Relaxed surfaces of Y2TeC2 (C2/m)

Miller indices refer to the conventional cell with roughly a = 7.2 Å, b = 3.9 Å, c = 8.2 Å, beta = 122.8°. A slab's termination, or an adsorbate's site, needn't be the most stable one. Unless it was free, the lattice is the bulk crystal's, which may come from another functional.

A (11-2) slab (6 C, 3 Te and 6 Y atoms), relaxed in RPBE:
15
Lattice="4.2045 0 0 0.7991 8.5616 0 0 0 21.5184" pbc="T T F"
Te 0.396 4.19 7.492
Y 2.475 6.687 7.876
C 4.422 8.086 7.958
C 0.435 0.352 8.117
Y 2.372 1.774 8.329
C 2.89 2.417 10.721
Y 0.536 3.772 10.747
Y 4.21 0.167 10.772
C 1.856 1.523 10.798
Te 2.773 6.25 10.759
Y 2.374 2.165 13.189
C 4.311 3.587 13.402
C 1.123 4.415 13.56
Y 3.071 5.814 13.643
Te 0.945 8.311 14.026

A (11-2) slab with OH added as an adsorbate (12 C, 1 H, 1 O, 6 Te and 12 Y atoms), relaxed in RPBE with the first 18 atoms held:
32
Lattice="8.4089 0 0 0.7991 8.5616 0 0 0 21.5184" pbc="T T F"
Te 0.396 4.19 6.242
Te 4.601 4.19 6.242
Y 2.475 6.687 6.626
Y 6.679 6.687 6.626
C 4.422 8.086 6.708
C 8.626 8.086 6.708
C 0.435 0.352 6.867
C 4.64 0.352 6.867
Y 2.372 1.774 7.079
Y 6.576 1.774 7.079
Y 4.21 0.167 9.522
Y 8.415 0.167 9.522
C 1.856 1.523 9.548
C 6.06 1.523 9.548
C 2.89 2.417 9.471
C 7.095 2.417 9.471
Te 2.773 6.25 9.509
Te 6.977 6.25 9.509
Y 0.534 3.78 9.469
Y 4.725 3.796 9.489
Y 6.575 2.138 11.918
Y 2.359 2.162 11.937
C 4.334 3.598 12.136
C 8.505 3.592 12.113
C 1.086 4.435 12.276
C 5.344 4.415 12.251
Y 7.293 5.834 12.396
Te 0.915 8.368 12.73
Te 5.172 8.37 12.71
Y 3.036 5.83 12.809
O 3.001 5.591 14.812
H 2.94 5.664 15.77

A (11-2) slab with OH added as an adsorbate (12 C, 1 H, 1 O, 6 Te and 12 Y atoms), relaxed in RPBE with the first 18 atoms held:
32
Lattice="8.4089 0 0 0.7991 8.5616 0 0 0 21.5184" pbc="T T F"
Te 0.396 4.19 6.242
Te 4.601 4.19 6.242
Y 2.475 6.687 6.626
Y 6.679 6.687 6.626
C 4.422 8.086 6.708
C 8.626 8.086 6.708
C 0.435 0.352 6.867
C 4.64 0.352 6.867
Y 2.372 1.774 7.079
Y 6.576 1.774 7.079
Y 4.21 0.167 9.522
Y 8.415 0.167 9.522
C 1.856 1.523 9.548
C 6.06 1.523 9.548
C 2.89 2.417 9.471
C 7.095 2.417 9.471
Te 2.773 6.25 9.509
Te 6.977 6.25 9.509
Y 0.519 3.787 9.41
Y 4.729 3.798 9.497
Y 6.506 2.104 11.931
Y 2.328 2.158 11.91
C 1.056 4.309 11.884
C 8.447 3.461 11.991
C 4.31 3.692 12.266
C 5.353 4.432 12.472
Y 7.55 5.702 12.626
Y 2.661 5.821 12.619
Te 5.075 8.294 12.727
Te 0.903 8.478 12.672
O 0.936 5.623 14.216
H 0.924 6.301 14.912

A (11-2) slab (12 C, 6 Te and 12 Y atoms), relaxed in RPBE with the first 18 atoms held:
30
Lattice="8.4089 0 0 0.7991 8.5616 0 0 0 21.5184" pbc="T T F"
Te 0.396 4.19 6.242
Te 4.601 4.19 6.242
Y 2.475 6.687 6.626
Y 6.679 6.687 6.626
C 4.422 8.086 6.708
C 8.626 8.086 6.708
C 0.435 0.352 6.867
C 4.64 0.352 6.867
Y 2.372 1.774 7.079
Y 6.576 1.774 7.079
Y 4.21 0.167 9.522
Y 8.415 0.167 9.522
C 1.856 1.523 9.548
C 6.06 1.523 9.548
C 2.89 2.417 9.471
C 7.095 2.417 9.471
Te 2.773 6.25 9.509
Te 6.977 6.25 9.509
Y 0.535 3.773 9.5
Y 4.74 3.774 9.497
Y 2.387 2.192 11.942
Y 6.597 2.184 11.94
C 4.327 3.614 12.152
C 8.529 3.606 12.15
C 1.138 4.433 12.322
C 5.345 4.434 12.319
Y 3.074 5.84 12.397
Y 7.302 5.829 12.396
Te 0.958 8.33 12.778
Te 5.162 8.332 12.773

A (11-2) slab with H2O added as an adsorbate (12 C, 2 H, 1 O, 6 Te and 12 Y atoms), relaxed in RPBE with the first 18 atoms held:
33
Lattice="8.4089 0 0 0.7991 8.5616 0 0 0 21.5184" pbc="T T F"
Te 0.396 4.19 6.242
Te 4.601 4.19 6.242
Y 2.475 6.687 6.626
Y 6.679 6.687 6.626
C 4.422 8.086 6.708
C 8.626 8.086 6.708
C 0.435 0.352 6.867
C 4.64 0.352 6.867
Y 2.372 1.774 7.079
Y 6.576 1.774 7.079
Y 4.21 0.167 9.522
Y 8.415 0.167 9.522
C 1.856 1.523 9.548
C 6.06 1.523 9.548
C 2.89 2.417 9.471
C 7.095 2.417 9.471
Te 2.773 6.25 9.509
Te 6.977 6.25 9.509
Y 0.532 3.775 9.497
Y 4.745 3.771 9.492
Y 2.379 2.198 11.937
Y 6.602 2.182 11.937
C 4.328 3.605 12.143
C 8.536 3.592 12.144
C 1.145 4.424 12.312
C 5.346 4.422 12.317
Y 3.079 5.822 12.387
Y 7.323 5.787 12.472
Te 0.999 8.36 12.781
Te 5.14 8.36 12.782
O 7.26 6.376 14.912
H 6.464 6.951 14.923
H 7.997 7.026 14.926
